Relaxed surfaces of ReCu2Cl6 (P-31c)

Miller indices refer to the conventional cell with roughly a = 6.2 Å, c = 11.6 Å. A slab's termination, or an adsorbate's site, needn't be the most stable one. Unless it was free, the lattice is the bulk crystal's, which may come from another functional.

A (0001) slab (24 Cl, 8 Cu and 4 Re atoms), relaxed in r2SCAN+rVV10:
36
Lattice="6.2501 0 0 0 10.7431 0 0 0 23.1214" pbc="T T F"
Cl 4.329 0.035 7.236
Cl 0.978 1.614 7.244
Cl 4.011 3.677 7.24
Cl 1.204 5.407 7.236
Cl 4.103 6.985 7.244
Cl 0.885 9.049 7.24
Cu 6.212 3.582 7.415
Cu 3.087 8.953 7.415
Re 3.108 5.361 8.643
Re 6.234 10.732 8.643
Cl 1.903 0.056 10.041
Cl 5.213 1.617 10.031
Cu 0.003 3.581 10
Cl 2.215 3.653 10.034
Cl 5.028 5.428 10.041
Cl 2.087 6.988 10.031
Cu 3.128 8.953 10
Cl 5.34 9.025 10.034
Cl 0.864 1.719 13.088
Cu 3.076 1.79 13.122
Cl 4.117 3.755 13.09
Cl 1.176 5.315 13.08
Cl 3.989 7.09 13.088
Cu 6.201 7.162 13.122
Cl 0.991 9.126 13.09
Cl 4.301 10.687 13.08
Re 6.221 0.011 14.479
Re 3.096 5.382 14.479
Cu 3.117 1.79 15.706
Cu 6.242 7.161 15.706
Cl 5.319 1.694 15.881
Cl 2.101 3.758 15.878
Cl 5.001 5.336 15.885
Cl 2.194 7.066 15.881
Cl 5.226 9.129 15.878
Cl 1.875 10.708 15.885
